Relaxed structures: Fm-3m NaI(100) on Pn-3m SiC2N4(100)

2 cells of NaI(100) on 1 of SiC2N4(100), with [010] along [010]; the film is strained by +4.0% and +4.0% in the plane and −1.6% along its normal. The learned potential PET-MAD placed the film on the substrate, for up to three pairs of terminations. DFT then relaxed up to 6 Å on each side of the interface, with the rest of the substrate held and the rest of the film rigid, and the same atoms of each slab alone.

The interface (12 C, 12 I, 24 N, 12 Na and 6 Si atoms), relaxed in r2SCAN+rVV10:
66
Lattice="6.6394 0 0 0 6.6394 0 0 0 50.4" pbc="T T F"
N 6.245 0.364 6.95
C 5.954 1.145 7.771
N 5.714 2.079 8.651
Si 4.479 2.368 9.617
N 3.153 1.408 9.856
C 2.099 1.256 10.443
N 4.383 3.797 10.482
C 5.116 4.765 10.627
N 5.746 5.757 10.808
N 1.054 1.085 10.994
Si 0.052 0.044 11.879
N 5.674 0.966 12.809
N 0.966 5.674 12.809
C 4.98 1.66 13.503
C 1.66 4.98 13.503
N 4.286 2.354 14.197
N 2.354 4.286 14.197
Si 3.32 3.32 15.163
N 2.354 2.354 16.129
N 4.286 4.286 16.129
C 1.66 1.66 16.823
C 4.98 4.98 16.823
N 0.966 0.966 17.517
N 5.674 5.674 17.517
Si 0 0 18.483
N 5.674 0.966 19.449
N 0.966 5.674 19.449
C 4.98 1.66 20.142
C 1.66 4.98 20.142
N 4.286 2.354 20.837
N 2.354 4.286 20.837
Si 3.188 3.188 21.782
N 2.101 2.068 22.42
N 3.997 4.064 22.979
C 1.728 1.132 23.071
C 4.693 4.949 23.391
N 1.351 0.145 23.666
N 5.362 5.877 23.815
Si 0.216 5.988 24.609
C 1.569 3.689 25.314
N 2.337 2.8 25.379
N 0.664 4.588 25.351
I 6.355 0.955 26.584
Na 3.211 1.47 27.017
Na 0.068 4.63 27.682
I 3.474 4.939 27.884
I 3.458 1.516 30.782
I 0.154 4.746 30.833
Na 0.135 1.408 30.92
Na 3.475 4.824 30.872
I 0.145 1.471 34.002
Na 3.465 1.471 34.002
Na 0.145 4.791 34.002
I 3.465 4.791 34.002
Na 0.145 1.471 37.144
I 3.465 1.471 37.144
I 0.145 4.791 37.144
Na 3.465 4.791 37.144
I 0.148 1.473 40.257
Na 3.483 1.481 40.314
Na 0.163 4.801 40.314
I 3.468 4.793 40.257
Na 0.155 1.475 43.321
Na 3.475 4.795 43.321
I 3.473 1.472 43.472
I 0.154 4.792 43.472

The slab of Pn-3m SiC2N4(100) alone (12 C, 24 N and 6 Si atoms), relaxed in r2SCAN+rVV10:
42
Lattice="6.6394 0 0 0 6.6394 0 0 0 32" pbc="T T F"
N 6.245 0.364 6.608
C 5.954 1.145 7.429
N 5.714 2.079 8.309
Si 4.479 2.368 9.275
N 3.153 1.408 9.515
C 2.099 1.256 10.101
N 4.383 3.797 10.141
C 5.116 4.765 10.285
N 5.746 5.757 10.466
N 1.054 1.085 10.653
Si 0.052 0.044 11.537
N 5.674 0.966 12.467
N 0.966 5.674 12.467
C 4.98 1.66 13.161
C 1.66 4.98 13.161
N 4.286 2.354 13.855
N 2.354 4.286 13.855
Si 3.32 3.32 14.821
N 2.354 2.354 15.787
N 4.286 4.286 15.787
C 1.66 1.66 16.481
C 4.98 4.98 16.481
N 0.966 0.966 17.175
N 5.674 5.674 17.175
Si 0 0 18.141
N 5.674 0.966 19.107
N 0.966 5.674 19.107
C 4.98 1.66 19.801
C 1.66 4.98 19.801
N 4.286 2.354 20.495
N 2.354 4.286 20.495
Si 3.526 3.523 21.421
N 4.638 4.684 21.913
C 5.364 5.37 22.567
N 2.853 2.762 22.755
N 6.096 6.177 23.105
C 2.096 2.04 23.329
N 1.317 1.331 23.938
Si 0.879 6.365 23.917
N 1.746 5.117 24.41
C 2.974 5.048 24.84
N 4.087 4.901 25.168

The strained slab of Fm-3m NaI(100) alone (12 I and 12 Na atoms), relaxed in r2SCAN+rVV10:
24
Lattice="6.6394 0 0 0 6.6394 0 0 0 28.8" pbc="T T F"
I 0.167 1.483 6.5
I 3.487 4.802 6.5
Na 3.488 1.483 6.652
Na 0.168 4.803 6.652
Na 0.164 1.483 9.661
I 3.483 1.484 9.717
I 0.163 4.804 9.717
Na 3.483 4.803 9.661
I 0.16 1.482 12.83
Na 3.48 1.482 12.83
Na 0.16 4.801 12.83
I 3.48 4.801 12.83
Na 0.16 1.482 15.971
I 3.48 1.482 15.971
I 0.16 4.801 15.971
Na 3.48 4.801 15.971
I 0.162 1.483 19.084
Na 3.497 1.491 19.141
Na 0.178 4.811 19.141
I 3.482 4.803 19.084
Na 0.17 1.486 22.148
Na 3.489 4.805 22.148
I 3.488 1.482 22.3
I 0.168 4.802 22.3
